Relaxed structures from a DFT study of C on In's site at the I1 stacking fault on (0001) in InN (P63mc)

They can include metastable forms and reference structures, such as a clean host or a free molecule. Learned potentials proposed many of the starting structures, and made any amorphous part.

A guest at one site (CIn107N108, charge +1), relaxed in r2SCAN:
216
Lattice="10.6427 -6.1446 0 0 12.2892 0 -1.7738 1.0241 25.7689" pbc="T T T"
In 5.303 -3.057 0.011
In 3.53 0.009 -0.002
In 7.075 0.011 0.016
In 5.304 3.082 -0.002
In 8.847 3.08 0.011
In 10.63 6.149 0.006
In 3.537 6.153 0.006
In 7.071 6.15 0.011
In 1.757 9.235 0.011
N 1.737 3.093 2.149
N 8.832 -3.063 2.165
N 5.293 -3.043 2.192
N 3.525 0.021 2.173
N 7.062 0.019 2.2
N 5.291 3.081 2.173
N 8.829 3.081 2.192
N 7.054 6.147 2.194
N -0.027 6.171 2.165
N 3.539 6.153 2.186
N 1.751 9.251 2.194
N -0.012 12.291 2.186
In 8.849 -1.013 2.85
In -0.029 2.064 2.848
In 3.504 2.073 2.84
In 1.745 5.138 2.848
In 1.772 -0.992 2.903
In 5.283 -0.996 2.893
In 7.051 2.067 2.893
In 5.292 5.106 2.903
In 8.844 5.137 2.863
In -0.024 8.216 2.865
In 3.521 8.206 2.863
In 7.063 8.202 2.865
N 8.853 -1.015 5.024
N -0.049 2.06 5.006
N 3.46 2.098 5.002
N 8.838 5.142 5.039
N 1.739 5.157 5.006
N -0.024 8.243 5.044
N 3.513 8.209 5.039
N 7.039 8.189 5.044
N 1.811 -0.952 5.114
N 5.264 -0.972 5.094
N 7.021 2.072 5.094
N 5.278 5.052 5.114
In 8.829 -3.072 5.71
In 5.279 -3.046 5.715
In -0.029 0.028 5.708
In 7.092 0.001 5.714
In 8.825 3.096 5.715
In 7.046 6.133 5.732
In -0.021 6.178 5.71
In 3.509 6.155 5.708
In 1.759 9.265 5.732
In 3.551 0.142 5.812
In 5.201 2.998 5.812
In 1.699 3.115 5.762
N 8.778 -3.099 7.878
N 5.266 -3.027 7.889
N -0.018 0.011 7.879
N 7.134 -0.023 7.878
N 8.802 3.098 7.889
N 1.633 3.154 7.856
N 6.99 6.058 7.911
N -0.023 6.236 7.878
N 3.528 6.155 7.879
N 1.795 9.351 7.911
N 3.74 0.516 8.135
N 4.97 2.648 8.135
In -0.021 2.081 8.52
In 1.735 5.122 8.521
In 5.398 -1.013 8.606
In 8.912 -1.049 8.556
In 1.795 -0.865 8.609
In 7.124 1.976 8.606
In 5.194 5.022 8.609
In 8.84 5.14 8.582
In 3.516 8.208 8.582
In 7.026 8.157 8.565
In -0.004 8.271 8.565
C 4.122 1.716 8.789
N 3.825 1.888 10.147
N 5.383 -1.058 10.748
N 1.798 -1.006 10.744
N 8.913 -1.05 10.727
N 0.018 2.014 10.7
N 7.155 2.012 10.748
N 1.812 5.122 10.7
N 5.317 5.091 10.744
N 8.88 5.109 10.744
N 0.031 8.199 10.731
N 3.563 8.189 10.744
N 7.106 8.163 10.731
In 1.781 3.068 11.247
In 3.603 -0.019 11.341
In 5.365 3.034 11.341
In 8.886 -3.098 11.416
In 8.907 3.066 11.45
In 0.031 6.143 11.417
In 3.556 6.145 11.443
In 7.1 6.122 11.434
In 1.796 9.223 11.434
In 5.346 9.187 11.45
In 0.004 12.282 11.443
In 7.154 -0.034 11.458
N 1.838 3.035 13.442
N 3.578 0.02 13.511
N 5.319 3.036 13.511
N 5.344 -3.079 13.614
N 8.897 -3.094 13.588
N 7.128 -0.019 13.616
N 8.886 3.055 13.614
N 0.033 6.131 13.588
N 3.565 6.139 13.605
N 7.101 6.126 13.602
N 1.793 9.221 13.602
N 0.014 12.276 13.605
In 0.052 4.066 14.245
In 7.129 -2.068 14.315
In 3.569 -2.034 14.282
In 1.799 1.018 14.258
In 5.347 1.009 14.286
In 8.903 1.005 14.315
In 3.565 4.077 14.258
In 7.093 4.07 14.282
In 8.879 7.15 14.307
In 1.795 7.169 14.307
In 5.336 7.161 14.317
In 0.014 10.232 14.317
N 3.56 -2.042 16.449
N 1.791 1.021 16.429
N 5.332 1.018 16.45
N 0.028 4.08 16.421
N 3.558 4.083 16.429
N 7.096 4.082 16.449
N 7.112 -2.057 16.476
N 8.885 1.013 16.476
N 1.787 7.165 16.47
N 5.331 7.163 16.478
N 8.878 7.159 16.47
N 0.01 10.235 16.478
In 5.33 -3.074 17.167
In 8.893 -3.078 17.159
In 0.018 -0.001 17.159
In 3.557 0 17.163
In 7.105 -0.006 17.167
In 1.791 3.062 17.158
In 5.326 3.064 17.163
In 8.875 3.066 17.167
In 0.017 6.126 17.159
In 3.557 6.129 17.16
In 7.105 6.131 17.166
In 1.79 9.215 17.166
N 5.321 -3.072 19.335
N 8.876 -3.073 19.329
N 0.006 0.001 19.329
N 3.549 0 19.33
N 7.096 0 19.335
N 1.778 3.07 19.326
N 5.322 3.071 19.33
N 8.869 3.072 19.335
N 0.004 6.139 19.329
N 3.55 6.138 19.329
N 7.098 6.14 19.334
N 1.779 9.217 19.334
In 8.871 -5.123 20.029
In 7.098 -2.05 20.032
In 3.549 -2.047 20.039
In 1.776 1.024 20.036
In 5.322 1.023 20.035
In 8.872 1.022 20.032
In 0.004 4.094 20.036
In 3.549 4.094 20.036
In 7.095 4.094 20.039
In 1.777 7.167 20.029
In 5.323 7.166 20.031
In 0.003 10.241 20.031
N 3.539 -2.043 22.21
N 7.086 -2.045 22.205
N 1.768 1.028 22.206
N 5.313 1.029 22.205
N 8.861 1.03 22.205
N -0.007 4.1 22.207
N 3.541 4.099 22.206
N 7.086 4.101 22.21
N 1.768 7.176 22.202
N 5.315 7.172 22.203
N 8.86 7.17 22.202
N -0.006 10.244 22.203
In 8.859 -3.071 22.898
In -0.008 0.004 22.899
In 3.541 0.005 22.907
In 7.086 0.005 22.902
In 1.767 3.076 22.902
In 5.314 3.075 22.907
In 8.862 3.08 22.905
In 3.54 6.15 22.899
In 7.086 6.149 22.909
In -0.006 6.152 22.898
In 1.765 9.222 22.909
In 5.311 9.219 22.904
N 8.847 -3.069 25.072
N -0.015 0.01 25.072
N 3.533 0.011 25.08
N 7.074 0.012 25.078
N 1.758 3.081 25.074
N 5.304 3.079 25.08
N 8.853 3.091 25.081
N -0.014 6.161 25.072
N 3.531 6.152 25.072
N 7.076 6.154 25.087
N 1.756 9.228 25.087
N 5.297 9.221 25.081
In 7.073 -2.041 25.761
In 8.851 1.039 25.761
In -0.022 4.109 25.75

A guest at one site (CIn107N108, charge +1), relaxed in r2SCAN:
216
Lattice="10.6427 -6.1446 0 0 12.2892 0 -1.7738 1.0241 25.7689" pbc="T T T"
In 5.324 -3.067 0.013
In 8.872 -3.075 0.013
In 0.003 0.003 0.016
In 7.093 0.003 0.018
In 8.867 3.07 0.013
In 0.005 6.146 0.013
In 3.547 6.143 0.016
In 7.09 6.146 0.013
In 1.771 9.223 0.013
N 5.325 -3.059 2.197
N 8.877 -3.08 2.197
N 0.008 0.006 2.204
N 3.547 -0.004 2.157
N 7.088 0.006 2.205
N 1.769 3.077 2.156
N 5.326 3.077 2.157
N 8.861 3.065 2.197
N 0.012 6.144 2.197
N 3.547 6.137 2.204
N 7.083 6.144 2.197
N 1.77 9.231 2.197
In 3.547 2.05 2.803
In 7.095 -4.095 2.882
In 1.791 -1.01 2.894
In 5.304 -1.01 2.893
In 8.871 -1.024 2.866
In 0.02 2.059 2.893
In 7.075 2.059 2.893
In 1.776 5.101 2.893
In 5.319 5.101 2.894
In 8.867 5.121 2.865
In 0 8.195 2.882
In 3.548 8.197 2.865
N 3.548 2.05 4.949
N 8.876 -1.026 5.042
N 8.862 5.118 5.042
N 3.548 8.203 5.042
N 7.096 -4.095 5.068
N 1.815 -0.985 5.091
N 5.28 -0.985 5.09
N 0.054 2.067 5.09
N 7.042 2.067 5.091
N 1.786 5.068 5.09
N 5.31 5.068 5.091
N 0 8.195 5.068
In 8.892 -3.077 5.733
In 5.315 -3.048 5.733
In 7.104 -0.003 5.714
In 8.847 3.068 5.733
In 0.017 6.13 5.733
In 7.079 6.13 5.733
In 3.548 6.156 5.714
In 1.78 9.241 5.733
In -0.009 12.286 5.714
In 3.548 0.108 5.809
In 1.866 3.021 5.81
In 5.229 3.021 5.809
N 8.957 -3.107 7.907
N 5.309 -2.976 7.907
N 7.123 -0.014 7.877
N 8.781 3.038 7.907
N 0.075 6.088 7.907
N 7.02 6.088 7.907
N 3.548 6.178 7.877
N 1.787 9.313 7.907
N -0.027 12.275 7.877
N 3.548 0.558 8.066
N 2.256 2.796 8.066
N 4.839 2.796 8.066
In 7.096 -4.095 8.563
In 8.899 -1.04 8.581
In 1.797 -0.892 8.581
In 5.299 -0.893 8.58
In 0.124 2.005 8.581
In 6.972 2.004 8.581
C 3.548 2.05 8.586
In 1.875 5.038 8.581
In 5.22 5.038 8.581
In 8.839 5.105 8.581
In 0 8.195 8.563
In 3.548 8.229 8.581
N 3.548 2.05 10.164
N 7.095 -4.095 10.722
N 1.77 -1.002 10.725
N 5.326 -1.002 10.724
N 8.88 -1.028 10.739
N 0.016 2.036 10.725
N 7.08 2.036 10.725
N 1.794 5.116 10.725
N 5.302 5.115 10.725
N 8.859 5.116 10.739
N 0 8.195 10.722
N 3.548 8.207 10.739
In 3.548 0.064 11.291
In 1.828 3.043 11.292
In 5.268 3.043 11.292
In 5.326 -3.055 11.42
In 8.881 -3.082 11.42
In 7.11 -0.007 11.443
In 8.857 3.062 11.42
In 0.016 6.142 11.42
In 7.079 6.142 11.42
In 3.548 6.164 11.443
In 1.77 9.234 11.42
In -0.015 12.282 11.443
N 3.548 0.045 13.481
N 1.811 3.052 13.481
N 5.284 3.052 13.481
N 5.325 -3.056 13.589
N 8.879 -3.081 13.59
N 7.102 -0.002 13.603
N 8.858 3.064 13.59
N 0.014 6.143 13.59
N 7.081 6.143 13.59
N 3.548 6.154 13.603
N 1.77 9.233 13.59
N -0.007 12.287 13.603
In 7.108 -2.051 14.303
In 3.548 -2.01 14.255
In 1.778 1.028 14.265
In 5.317 1.028 14.265
In 8.879 1.017 14.303
In 0.032 4.08 14.255
In 3.548 4.093 14.265
In 7.063 4.08 14.255
In 1.776 7.184 14.303
In 5.319 7.184 14.303
In 8.859 7.161 14.303
In -0.013 10.238 14.303
N 3.548 -2.031 16.43
N 1.777 1.027 16.437
N 5.318 1.028 16.437
N 0.013 4.09 16.431
N 3.548 4.094 16.437
N 7.082 4.09 16.43
N 7.099 -2.048 16.467
N 8.872 1.022 16.467
N 1.775 7.175 16.468
N 5.32 7.175 16.467
N 8.866 7.167 16.468
N -0.005 10.241 16.467
In 5.316 -3.062 17.157
In 8.878 -3.07 17.157
In 0.004 0.004 17.157
In 3.548 0.007 17.159
In 7.091 0.004 17.156
In 1.779 3.071 17.158
In 5.316 3.071 17.159
In 8.859 3.074 17.157
In 0.004 6.138 17.157
In 3.548 6.142 17.157
In 7.09 6.137 17.156
In 1.779 9.227 17.155
N 5.319 -3.068 19.33
N 8.871 -3.069 19.33
N 0.002 0.002 19.33
N 3.548 0.002 19.329
N 7.093 0.003 19.328
N 1.775 3.073 19.329
N 5.321 3.073 19.329
N 8.865 3.075 19.33
N 0 6.144 19.33
N 3.548 6.144 19.33
N 7.094 6.142 19.328
N 1.777 9.222 19.328
In 8.867 -5.12 20.025
In 3.547 -2.046 20.037
In 7.095 -2.045 20.029
In 1.774 1.025 20.033
In 5.322 1.025 20.033
In 8.867 1.026 20.029
In 0.001 4.098 20.033
In 3.548 4.098 20.033
In 7.094 4.098 20.037
In 1.774 7.173 20.026
In 5.322 7.171 20.029
In 0 10.241 20.029
N 3.547 -2.048 22.211
N 7.093 -2.045 22.206
N 1.774 1.024 22.208
N 5.324 1.024 22.207
N 8.866 1.026 22.206
N -0.001 4.099 22.208
N 3.55 4.099 22.208
N 7.096 4.1 22.211
N 1.774 7.174 22.201
N 5.324 7.172 22.206
N 8.865 7.168 22.201
N 0 10.24 22.206
In 5.322 -3.071 22.908
In 8.866 -3.073 22.898
In 3.551 0.001 22.903
In 7.096 0.001 22.912
In 1.774 3.074 22.899
In 5.324 3.072 22.903
In 8.869 3.073 22.908
In 7.095 6.147 22.911
In 0.001 6.151 22.898
In 3.547 6.151 22.898
In 1.773 9.219 22.911
In -0.004 12.289 22.898
N 5.322 -3.071 25.088
N 8.865 -3.075 25.075
N 3.554 0.001 25.078
N 7.096 0.002 25.094
N 1.774 3.074 25.075
N 5.325 3.07 25.078
N 8.869 3.074 25.088
N 7.095 6.146 25.094
N 0.002 6.153 25.075
N 3.546 6.153 25.075
N 1.774 9.219 25.094
N -0.006 12.29 25.075
In 1.773 1.02 25.753
In -0.006 4.101 25.752
In 3.553 4.102 25.753

A guest at one site (CIn107N108, charge +1), relaxed in r2SCAN:
216
Lattice="10.6427 -6.1446 0 0 12.2892 0 -1.7738 1.0241 25.7689" pbc="T T T"
In 8.866 -3.071 0
In 7.1 -0.003 0.001
In 10.64 0.002 0
In 8.873 3.074 -0.002
In 7.099 6.147 -0.002
In 10.638 6.141 0.003
In 3.548 6.15 0.003
In 1.774 9.213 -0.002
In 5.322 9.213 -0.002
N 8.867 -3.071 2.171
N 3.548 -0.002 2.168
N 7.097 -0.001 2.171
N 1.773 3.072 2.168
N 5.323 3.072 2.168
N 8.871 3.073 2.169
N -0.002 6.146 2.171
N 3.548 6.147 2.174
N 7.098 6.146 2.168
N 1.774 9.214 2.168
N 5.322 9.214 2.169
N -0.002 12.287 2.174
In 5.323 -1.025 2.856
In 8.868 -1.024 2.862
In 0 2.048 2.857
In 3.549 2.048 2.855
In 7.097 2.048 2.856
In 1.774 5.121 2.857
In 5.324 5.121 2.855
In 8.868 5.119 2.863
In 0 8.194 2.862
In 3.548 8.195 2.863
In 7.094 8.192 2.862
In 1.775 11.263 2.855
N 5.325 -1.026 5.032
N 8.867 -1.023 5.035
N -0.001 2.047 5.033
N 3.55 2.047 5.032
N 7.099 2.047 5.031
N 1.774 5.122 5.033
N 5.325 5.122 5.03
N 8.866 5.118 5.036
N 0 8.196 5.035
N 3.548 8.196 5.036
N 7.093 8.191 5.035
N 1.774 11.261 5.031
In 5.322 -3.072 5.725
In 8.866 -3.072 5.715
In 3.549 -0.005 5.711
In 7.093 0.001 5.723
In 1.774 3.072 5.713
In 5.326 3.073 5.711
In 8.869 3.071 5.725
In -0.002 6.147 5.715
In 3.551 6.147 5.713
In 7.096 6.145 5.725
In 1.774 9.216 5.725
In 0 12.285 5.713
N 5.322 -3.072 7.903
N 8.861 -3.07 7.891
N 3.55 -0.009 7.888
N 7.092 0.001 7.903
N 1.774 3.072 7.894
N 5.33 3.075 7.888
N 8.869 3.072 7.903
N -0.006 6.15 7.891
N 3.555 6.15 7.889
N 7.098 6.146 7.905
N 1.774 9.213 7.905
N -0.001 12.28 7.889
In 7.094 -4.095 8.588
In 1.775 -1.024 8.577
In 5.321 -1.026 8.587
In 8.869 -1.024 8.577
In -0.01 2.042 8.551
In 3.559 2.042 8.55
In 7.096 2.049 8.587
In 1.775 5.132 8.551
In 5.322 5.12 8.577
In 8.87 5.118 8.587
In -0.002 8.193 8.588
In 3.55 8.193 8.587
N -0.015 2.039 10.727
N 3.564 2.039 10.726
N 1.774 5.139 10.727
N 7.095 -4.094 10.771
N 1.774 -1.022 10.757
N 5.319 -1.026 10.771
N 8.872 -1.026 10.757
N 7.096 2.051 10.771
N 5.319 5.119 10.757
N 8.872 5.118 10.771
N -0.002 8.191 10.771
N 3.551 8.191 10.771
In 1.774 3.072 11.321
In 8.874 -3.072 11.44
In 0.003 0.003 11.441
In 3.545 0.003 11.441
In 7.099 -0.002 11.444
In 5.317 3.073 11.441
In 0.002 6.14 11.44
In 3.546 6.14 11.441
In 7.092 6.142 11.444
In 1.774 9.22 11.444
In 5.322 -3.073 11.464
In 8.869 3.072 11.464
N 1.774 3.072 13.474
N 8.897 -3.069 13.643
N 0.017 0.022 13.643
N 3.531 0.022 13.643
N 7.106 -0.006 13.629
N 5.294 3.075 13.644
N 0.011 6.118 13.643
N 3.537 6.118 13.644
N 7.085 6.138 13.629
N 1.774 9.228 13.629
N 5.322 -3.073 13.657
N 8.869 3.072 13.657
In 7.114 -2.054 14.33
In 3.543 -2.03 14.33
In 5.334 1.017 14.308
In 8.883 1.011 14.33
In 1.774 1.095 14.26
In 0.062 4.06 14.26
In 3.486 4.06 14.26
In 7.077 4.091 14.33
In 1.774 7.182 14.308
In 5.308 7.155 14.33
In 8.857 7.161 14.308
In 0.005 10.259 14.33
N 7.194 -2.087 16.502
N 3.532 -1.945 16.502
N 5.347 1.009 16.47
N 8.951 0.958 16.502
N 1.774 1.653 16.498
N 0.545 3.781 16.498
N 3.003 3.781 16.498
N 6.997 4.058 16.502
N 5.239 7.103 16.502
N 1.774 7.198 16.47
N 8.844 7.154 16.47
N 0.016 10.345 16.502
C 1.774 3.072 16.588
In 5.322 -3.073 17.171
In 9.002 -3.125 17.191
In 7.128 -0.019 17.19
In 0.021 0.141 17.191
In 3.527 0.14 17.191
In 5.189 3.02 17.191
In 8.869 3.072 17.171
In 0.112 6.056 17.191
In 3.436 6.056 17.191
In 7.063 6.125 17.19
In 1.774 9.254 17.19
N 5.322 -3.072 19.324
N 8.897 -3.064 19.327
N 0.022 0.019 19.327
N 3.526 0.019 19.327
N 7.09 0.003 19.343
N 5.294 3.081 19.327
N 8.869 3.072 19.324
N 0.006 6.116 19.327
N 3.542 6.116 19.327
N 7.101 6.148 19.343
N 1.774 9.21 19.343
N 1.774 3.072 19.468
In 8.877 -5.116 20.047
In 7.107 -2.054 20.025
In 3.547 -2.035 20.025
In 5.314 1.028 20.047
In 8.88 1.016 20.025
In 7.084 4.09 20.025
In 1.774 7.159 20.047
In 5.311 7.161 20.025
In 0.001 10.254 20.025
In 1.774 1.08 20.071
In 0.048 4.068 20.071
In 3.5 4.068 20.071
N 8.869 -5.121 22.204
N 7.096 -2.053 22.189
N 3.551 -2.046 22.189
N 1.774 1.004 22.248
N 5.322 1.024 22.204
N 8.873 1.025 22.189
N -0.017 4.106 22.249
N 3.565 4.106 22.248
N 7.095 4.092 22.189
N 1.774 7.169 22.204
N 5.317 7.17 22.189
N -0.003 10.244 22.189
In 5.322 -3.072 22.893
In 8.864 -3.072 22.918
In 3.55 -0.004 22.917
In 7.101 -0.003 22.893
In 1.774 3.072 22.89
In 5.326 3.073 22.917
In 8.869 3.072 22.893
In -0.002 6.148 22.918
In 3.551 6.148 22.917
In 7.09 6.141 22.892
In 1.774 9.223 22.892
In -0.002 12.285 22.917
N 5.322 -3.072 25.063
N 8.863 -3.075 25.084
N 3.553 -0.004 25.083
N 7.098 -0.002 25.063
N 1.774 3.072 25.072
N 5.328 3.069 25.083
N 8.869 3.072 25.063
N 7.094 6.143 25.062
N 0 6.151 25.084
N 3.548 6.151 25.083
N 1.774 9.219 25.062
N -0.005 12.286 25.084
In 1.774 1.025 25.761
In 0.002 4.095 25.762
In 3.547 4.095 25.761

A guest at one site (CIn107N108, charge +1), relaxed in r2SCAN:
216
Lattice="10.6427 -6.1446 0 0 12.2892 0 -1.7738 1.0241 25.7689" pbc="T T T"
N 5.321 -3.066 2.146
N 8.872 -3.071 2.15
N 0.003 0.002 2.143
N 7.091 0.003 2.14
N 0.002 6.147 2.15
N 3.548 6.147 2.145
N 7.093 6.146 2.149
N 1.774 9.223 2.146
N 3.549 0.003 2.152
N 1.776 3.074 2.152
N 5.32 3.074 2.152
N 8.866 3.072 2.15
In 7.095 -4.094 2.846
In 8.868 -1.021 2.844
In 8.869 5.122 2.846
In 0.001 8.195 2.848
In 3.548 8.196 2.845
In 1.774 -1.023 2.853
In 5.324 -1.022 2.855
In 0.001 2.049 2.85
In 7.094 2.047 2.851
In 3.548 2.05 2.856
In 1.775 5.124 2.852
In 5.321 5.124 2.852
N 5.325 -1.035 5.026
N 8.868 -1.03 5.017
N 0 2.04 5.021
N 3.548 2.04 5.025
N 7.095 2.038 5.022
N 1.775 5.113 5.023
N 5.321 5.113 5.022
N 8.867 5.109 5.02
N 0 8.183 5.021
N 3.549 8.183 5.019
N 7.095 8.184 5.018
N 1.774 11.253 5.024
In 8.867 -3.079 5.713
In 3.549 -0.01 5.715
In 7.098 -0.008 5.725
In 1.773 3.064 5.72
In 5.324 3.065 5.718
In 8.869 3.06 5.72
In -0.001 6.135 5.719
In 3.548 6.136 5.722
In 7.095 6.137 5.721
In 1.774 9.202 5.721
In 5.322 9.203 5.722
In -0.002 12.279 5.713
N 8.868 -3.086 7.887
N 3.551 -0.021 7.886
N 7.099 -0.016 7.9
N 8.866 3.044 7.897
N 1.774 3.054 7.894
N 5.323 3.058 7.89
N 0 6.122 7.895
N 3.548 6.122 7.896
N 7.092 6.129 7.898
N 1.774 9.187 7.898
N 5.324 9.188 7.898
N -0.003 12.269 7.885
In 5.324 -1.049 8.577
In 8.872 -1.045 8.595
In -0.004 2.028 8.575
In 3.552 2.028 8.576
In 7.086 2.032 8.599
In 1.774 5.102 8.591
In 5.32 5.101 8.594
In 8.867 5.096 8.576
In -0.003 8.166 8.596
In 3.551 8.166 8.598
In 7.106 8.176 8.598
In 1.774 11.243 8.569
N 5.325 -1.064 10.747
N -0.004 2.016 10.748
N 3.552 2.016 10.749
N 8.866 5.081 10.746
N 1.774 11.231 10.737
N 8.872 -1.051 10.775
N 7.066 2.028 10.783
N 1.774 5.088 10.771
N 5.319 5.094 10.775
N -0.007 8.149 10.779
N 3.555 8.149 10.781
N 7.126 8.172 10.782
In 3.548 -0.037 11.431
In 7.086 -0.032 11.448
In 1.774 3.027 11.43
In 7.105 6.113 11.448
In 1.774 9.19 11.441
In 0 12.252 11.431
In 8.9 -3.09 11.49
In 8.856 3.04 11.454
In 5.291 3.055 11.489
In 0.003 6.1 11.483
In 3.545 6.1 11.483
In 5.335 9.184 11.454
N 3.562 -0.049 13.595
N 7.092 -0.04 13.631
N 1.774 2.973 13.597
N 8.836 3.026 13.638
N 7.099 6.105 13.631
N 1.774 9.198 13.621
N 5.355 9.171 13.639
N -0.014 12.24 13.595
N 8.952 -3.077 13.708
N 5.239 3.067 13.708
N 0.017 6.07 13.691
N 3.531 6.07 13.691
In 7.132 -2.087 14.333
In 5.31 0.984 14.309
In 8.869 0.974 14.315
In 7.059 4.058 14.333
In 5.322 7.119 14.315
In 8.881 7.128 14.309
In 1.774 7.166 14.319
In -0.02 10.206 14.309
In 3.568 10.206 14.309
In 1.774 0.937 14.357
In 0.126 4.029 14.413
In 3.422 4.029 14.413
N 7.223 -2.097 16.511
N 1.774 0.861 16.451
N 5.318 1.003 16.479
N 8.88 0.954 16.488
N 6.968 4.048 16.511
N 5.311 7.098 16.488
N 8.872 7.148 16.479
N 1.774 7.212 16.482
N -0.068 10.176 16.477
N 3.616 10.176 16.477
N 0.543 4.004 16.737
N 3.005 4.004 16.737
In 3.527 -0.034 17.122
In 0.021 12.254 17.121
In 9.019 -3.132 17.208
In 7.092 -0.034 17.179
In 5.172 3.012 17.208
In 8.804 3.03 17.166
In 7.099 6.11 17.179
In 0.046 6.204 17.207
In 3.501 6.203 17.206
In 5.387 9.175 17.166
In 1.774 9.266 17.153
C 1.774 3.735 17.391
N 1.774 3.391 18.749
N 8.894 -3.057 19.344
N 5.34 -3.048 19.332
N -0.017 0.031 19.303
N 3.565 0.031 19.303
N 7.097 0.018 19.34
N 5.296 3.088 19.343
N 8.85 3.097 19.332
N -0.001 6.211 19.349
N 3.549 6.211 19.349
N 7.094 6.163 19.34
N 1.774 9.263 19.323
In 1.774 1.034 19.853
In 0.011 4.15 19.943
In 3.536 4.15 19.943
In 8.866 -5.111 20.035
In 3.557 -2.024 20.015
In 7.109 -2.028 20.03
In 5.324 1.034 20.035
In 8.852 1.059 20.045
In 7.082 4.117 20.03
In 1.774 7.231 20.049
In 5.338 7.203 20.046
In -0.01 10.265 20.015
N 1.774 1.092 22.043
N 0.027 4.113 22.108
N 3.521 4.113 22.108
N 8.867 -5.098 22.191
N 3.549 -2.02 22.181
N 7.104 -2.027 22.192
N 5.323 1.046 22.191
N 8.868 1.047 22.203
N 7.087 4.118 22.192
N 1.774 7.2 22.202
N 5.323 7.191 22.204
N -0.001 10.269 22.181
In 0.019 0.039 22.845
In 3.529 0.039 22.844
In 5.323 -3.045 22.894
In 8.887 -3.046 22.866
In 7.093 0.02 22.898
In 1.774 3.093 22.874
In 5.303 3.099 22.865
In 8.868 3.1 22.893
In 0.003 6.158 22.873
In 3.545 6.158 22.873
In 7.097 6.165 22.898
In 1.774 9.25 22.892
N 8.879 -3.055 25.034
N 0.013 0.021 25.018
N 3.535 0.021 25.017
N 1.774 3.083 25.033
N 5.312 3.09 25.034
N 0.001 6.15 25.039
N 3.547 6.15 25.039
N 5.321 -3.056 25.057
N 7.093 0.014 25.06
N 8.869 3.088 25.057
N 7.098 6.158 25.06
N 1.774 9.232 25.055
In 3.547 -2.025 25.745
In -1.764 1.039 25.739
In 5.311 1.039 25.738
In -1.771 7.181 25.75
In 1.774 7.179 25.744
In 5.319 7.18 25.75
In 0.001 10.263 25.745
In 7.101 -2.038 25.75
In 1.774 1.038 25.755
In 0.003 4.108 25.755
In 3.545 4.108 25.756
In 7.089 4.106 25.751
